Relaxed surfaces of Y5Hf3N8 (R-3m)

Miller indices refer to the conventional cell with roughly a = 6.7 Å, c = 16.6 Å. A slab's termination, or an adsorbate's site, needn't be the most stable one. Unless it was free, the lattice is the bulk crystal's, which may come from another functional.

A (12-32) slab (15 Hf, 40 N and 25 Y atoms), relaxed in r2SCAN+rVV10 with the first 32 atoms held:
80
Lattice="9.4486 0 0 4.6425 10.5879 0 0 0 24.9006" pbc="T T F"
Y 0 0 10.889
Y 4.724 0 10.889
N 2.361 0.116 10.927
N 4.77 5.217 10.927
Y 2.321 5.294 10.889
Hf 7.046 5.294 10.889
N 9.321 5.371 10.85
N 11.73 10.472 10.85
N 2.41 3.081 11.91
Hf 4.697 3.18 11.942
Y 9.421 3.18 11.942
N 9.467 8.435 11.866
Y 7.018 8.474 11.942
Hf 11.743 8.474 11.942
N 6.984 3.279 11.975
N 4.569 8.513 12.019
N 9.522 0.989 13.035
Hf 2.349 1.066 12.996
N 4.624 1.143 12.958
Y 7.073 1.066 12.996
N 7.033 6.244 12.958
Y 4.67 6.36 12.996
Y 9.394 6.36 12.996
N 11.755 6.476 13.035
N 4.77 4.207 13.974
N 11.804 9.441 14.017
Y 2.321 4.246 14.05
Hf 7.046 4.246 14.05
N 9.321 4.285 14.127
Hf 4.643 9.54 14.05
Y 9.367 9.54 14.05
N 6.93 9.639 14.083
Y 4.759 0.901 7.738
Y 11.722 6.319 7.734
N 7.198 0.845 7.833
N 4.942 6.299 7.763
Hf 9.436 0.899 7.937
N 2.194 1.02 7.887
N 9.304 6.364 7.88
Hf 7.056 6.249 7.974
N 2.333 4.305 8.775
Y 4.674 4.293 8.756
Y 9.435 4.289 8.774
N 9.487 9.538 8.791
Y 7.03 9.573 8.832
N 4.564 9.665 8.762
N 7.064 4.435 8.868
Hf 11.722 9.632 8.929
Hf 2.366 2.136 9.747
N 4.617 2.124 9.742
N 9.498 2.066 9.663
Y 4.643 7.464 9.749
Y 7.043 2.19 9.762
N 7.102 7.309 9.764
Hf 9.429 7.456 9.758
N 11.677 7.484 9.756
N 2.334 2.069 15.244
Y 4.676 2.1 15.236
Y 9.446 2.065 15.216
N 7.062 2.279 15.237
Y 7.023 7.375 15.188
Hf 11.725 7.421 15.222
N 4.576 7.523 15.184
N 9.453 7.367 15.285
Hf 9.413 5.216 15.987
N 4.717 10.463 16.047
Hf 7 10.486 16.009
N 7.124 5.178 16.052
Y 4.656 5.28 16.104
N 11.653 5.305 16.138
Y 11.711 10.552 16.114
N 9.239 10.487 16.157
Hf 7.056 3.397 17.009
N 11.723 8.535 17.014
N 6.991 8.72 17.083
Y 2.244 3.357 17.243
N 4.951 3.37 17.207
N 9.326 3.477 17.151
Y 4.653 8.621 17.226
Y 9.34 8.597 17.264

A (11-26) slab (15 Hf, 40 N and 25 Y atoms), relaxed in r2SCAN+rVV10 with the first 32 atoms held:
80
Lattice="9.4486 0 0 -4.697 10.5394 0 0 0 25.0443" pbc="T T F"
N 2.342 5.255 10.843
Hf 2.403 0.018 10.942
Y 7.127 0.018 10.942
N 4.678 0.056 10.865
Hf 0.054 5.288 10.942
Y 4.779 5.288 10.942
N -2.233 5.321 11.042
N -4.569 10.52 11.02
N 2.415 2.091 11.885
Y 0.054 2.13 12.001
Y 4.779 2.13 12.001
N -0.019 7.323 11.962
Hf -2.294 7.399 12.001
Y 2.43 7.399 12.001
N 4.879 7.476 12.04
N 7.142 2.169 12.117
N -0.019 4.279 12.982
N -2.355 9.478 12.96
Y 2.43 4.241 13.06
N 4.879 4.203 13.137
Hf 7.155 4.241 13.06
Y 0.082 9.511 13.06
Hf 4.806 9.511 13.06
N 2.519 9.544 13.159
N -2.282 6.314 14.003
N -0.019 1.006 14.08
Y 2.43 1.083 14.119
Hf 7.155 1.083 14.119
Y 0.082 6.353 14.119
Y 4.806 6.353 14.119
N 4.879 1.16 14.158
N 2.445 6.392 14.235
Y 4.757 4.329 7.715
Y 0.047 4.354 7.756
Y -2.257 9.695 7.768
N 4.529 9.681 7.779
N 0.118 9.779 7.831
N 7.131 4.359 7.85
Hf 2.404 9.686 7.931
N 2.402 4.357 7.998
N 7.005 0.946 8.84
N 4.64 6.218 8.829
Y 0.04 1.046 8.893
N 2.476 1.053 8.941
N 0.147 6.196 8.936
Y -2.322 6.307 8.869
Hf 4.739 0.974 9.001
Hf 2.414 6.18 8.983
N 2.406 8.436 9.626
N 4.684 3.114 9.706
Hf 2.421 3.119 9.794
Y 7.119 3.163 9.792
N 0.12 3.274 9.814
Y 0.048 8.384 9.769
Y 4.775 8.418 9.753
N -2.308 8.55 9.855
N 7.09 3.133 15.183
Hf 2.485 8.545 15.244
Y 0.073 3.248 15.257
N 2.513 3.233 15.345
Hf 4.804 3.234 15.261
N 0.181 8.419 15.342
Y -2.284 8.5 15.252
N 4.735 8.474 15.257
N 7.163 0.099 16.116
Hf 2.466 5.443 16.069
Y 0.074 0.091 16.246
Y 4.802 0.088 16.244
Y -2.288 5.346 16.187
N 4.713 5.322 16.225
N 0.216 5.444 16.248
N 2.446 0.243 16.261
Hf 2.437 2.076 17.094
N 4.713 2.159 17.134
Hf 0.118 7.266 17.086
N 2.406 7.295 17.102
N 0.291 2.092 17.249
Y 7.136 2.059 17.241
N -2.002 7.309 17.234
Y 4.748 7.273 17.276

A (01-11) slab (18 Hf, 48 N and 30 Y atoms), relaxed in r2SCAN+rVV10 with the first 36 atoms held:
96
Lattice="6.6619 0 0 -3.3309 17.4414 0 0 0 26.1891" pbc="T T F"
Hf 1.665 3.587 11.28
Hf 4.996 3.587 11.28
Y 0 12.308 11.28
Y 3.331 12.308 11.28
N 0 2.093 11.701
N -1.726 10.612 11.667
N 1.726 10.612 11.667
N 3.331 2.096 11.776
Y 1.665 0.362 12.187
Y 4.996 0.362 12.187
Y 0 9.083 12.187
Hf 3.331 9.083 12.187
N 3.331 16.07 12.598
N 1.726 7.554 12.707
N 4.936 7.554 12.707
N 0 16.073 12.674
Y 0 5.858 13.095
Y 3.331 5.858 13.095
Hf -1.665 14.579 13.095
Hf 1.665 14.579 13.095
N 1.726 4.162 13.482
N 4.936 4.162 13.482
N 3.331 13.084 13.516
N 0 13.088 13.591
Y 0 2.633 14.002
Hf 3.331 2.633 14.002
Y -1.665 11.354 14.002
Y 1.665 11.354 14.002
N 3.331 9.62 14.413
N 1.726 1.104 14.522
N 4.936 1.104 14.522
N 0 9.623 14.488
Hf 1.665 8.129 14.909
Hf 4.996 8.129 14.909
Y 0 16.85 14.909
Y 3.331 16.85 14.909
Y 3.346 7.418 7.626
Hf -1.715 16.103 7.833
N -0.248 14.795 8.112
N 1.714 5.996 8.195
N 4.938 5.987 8.191
N 3.467 14.831 8.301
Y 3.326 4.398 8.54
Y 1.658 13.35 8.492
Y -1.69 13.083 8.589
Hf 0.016 4.699 8.71
N 3.256 11.549 9.043
N 0.014 11.511 9.062
N 5.076 3.014 9.155
N 1.549 3.083 9.183
Y -0.001 1.385 9.356
Y 3.38 1.304 9.465
Hf -1.63 10.041 9.601
Hf 1.643 10.134 9.583
N -1.725 17.008 9.722
N 3.334 8.524 9.786
N -0.017 8.657 9.917
N 1.759 17.149 10.003
Y 1.652 6.897 10.326
Y 4.996 6.87 10.338
Y 0.032 15.54 10.359
Hf 3.274 15.555 10.378
N -0.005 5.127 10.751
N 3.335 5.063 10.84
N 1.72 13.995 10.794
N -1.708 13.963 10.9
N 1.623 15.19 15.292
N -0.004 6.63 15.389
N 3.333 6.605 15.41
N -1.608 15.164 15.402
Hf -0.053 13.616 15.812
Y 3.37 13.608 15.84
Y 1.704 4.828 15.87
Y 4.955 4.848 15.859
N 3.333 3.097 16.169
N -1.562 12.011 16.179
N -0.018 3.191 16.507
N 1.601 12.151 16.473
Hf 1.687 1.582 16.594
Hf 4.948 1.666 16.573
Y 3.35 10.331 16.747
Y -0.021 10.383 16.834
N 1.626 8.662 17.016
N 0.041 0.181 17.124
N 3.297 0.236 17.147
N -1.634 8.701 17.054
Hf 0.003 7.189 17.388
Y 1.657 16.081 17.598
Y 3.322 7.091 17.74
Y -1.686 15.814 17.701
N 0.141 14.337 17.893
N 1.439 5.751 17.997
N 5.208 5.761 17.997
N 3.09 14.367 18.076
Hf 1.613 13.063 18.361
Y -0.02 4.294 18.626

A (01-11) slab (18 Hf, 48 N and 30 Y atoms), relaxed in r2SCAN+rVV10 with the first 36 atoms held:
96
Lattice="6.6619 0 0 -3.3309 17.4414 0 0 0 26.2978" pbc="T T F"
N 3.331 16.07 11.28
N 1.726 7.554 11.388
N 4.936 7.554 11.388
N 0 16.073 11.355
Y 0 5.858 11.776
Y 3.331 5.858 11.776
Hf -1.665 14.579 11.776
Hf 1.665 14.579 11.776
N 1.726 4.162 12.164
N 4.936 4.162 12.164
N 3.331 13.084 12.197
N 0 13.088 12.272
Y 0 2.633 12.683
Hf 3.331 2.633 12.683
Y -1.665 11.354 12.683
Y 1.665 11.354 12.683
N 3.331 9.62 13.095
N 1.726 1.104 13.203
N 4.936 1.104 13.203
N 0 9.623 13.17
Hf 1.665 8.129 13.591
Hf 4.996 8.129 13.591
Y 0 16.85 13.591
Y 3.331 16.85 13.591
N 3.331 6.634 14.012
N -1.605 15.154 13.978
N 1.605 15.154 13.978
N 0 6.638 14.087
Y 1.665 4.904 14.498
Y 4.996 4.904 14.498
Hf 0 13.625 14.498
Y 3.331 13.625 14.498
N 3.331 3.17 14.909
N 0 3.174 14.985
N -1.605 12.095 15.018
N 1.605 12.095 15.018
N 3.331 11.115 7.858
N 0 11.153 7.978
Y 0 1.266 8.116
Y 3.331 1.288 8.177
Hf -1.678 10.027 8.295
Hf 1.678 10.027 8.295
N 0 8.315 8.623
N -1.748 17.117 8.64
N 1.748 17.117 8.64
N 3.331 8.379 8.798
Y 1.663 6.79 9.028
Y 4.999 6.79 9.028
Y 0 15.554 9.036
Hf 3.331 15.634 9.265
N 0 5.072 9.582
N 3.331 5.059 9.561
N -1.735 14.11 9.642
N 1.735 14.11 9.642
Y 3.331 12.388 9.719
Y 0 12.373 9.798
Hf 1.674 3.646 10.024
Hf 4.988 3.646 10.024
N 0 2.108 10.324
N 3.331 2.104 10.427
N -1.743 10.61 10.351
N 1.743 10.61 10.351
Y 1.681 0.431 10.887
Y 4.981 0.431 10.887
Hf 3.331 9.05 10.925
Y 0 9.073 10.896
Hf 1.691 1.673 15.417
Hf 4.971 1.673 15.417
Y 0 10.33 15.388
Y 3.331 10.311 15.382
N 0 0.195 15.891
N 3.331 0.211 15.853
N -1.62 8.704 15.854
N 1.62 8.704 15.854
Hf 0 7.09 16.244
Y 3.331 7.134 16.404
Y -1.656 15.827 16.563
Y 1.656 15.827 16.563
N 1.567 5.62 16.685
N 5.095 5.62 16.685
N 0 14.062 16.657
N 3.331 14.052 16.786
Hf -1.672 12.609 17.034
Hf 1.672 12.609 17.034
Y 3.331 3.926 17.178
Y 0 3.952 17.267
N 1.653 2.387 17.478
N 5.009 2.387 17.478
N 0 11.193 17.638
N 3.331 11.18 17.619
Hf 0 0.688 17.992
Y -1.654 9.6 18.135
Y 1.654 9.6 18.135
Y 3.331 0.76 18.289
N -1.773 16.95 18.38
N 1.773 16.95 18.38
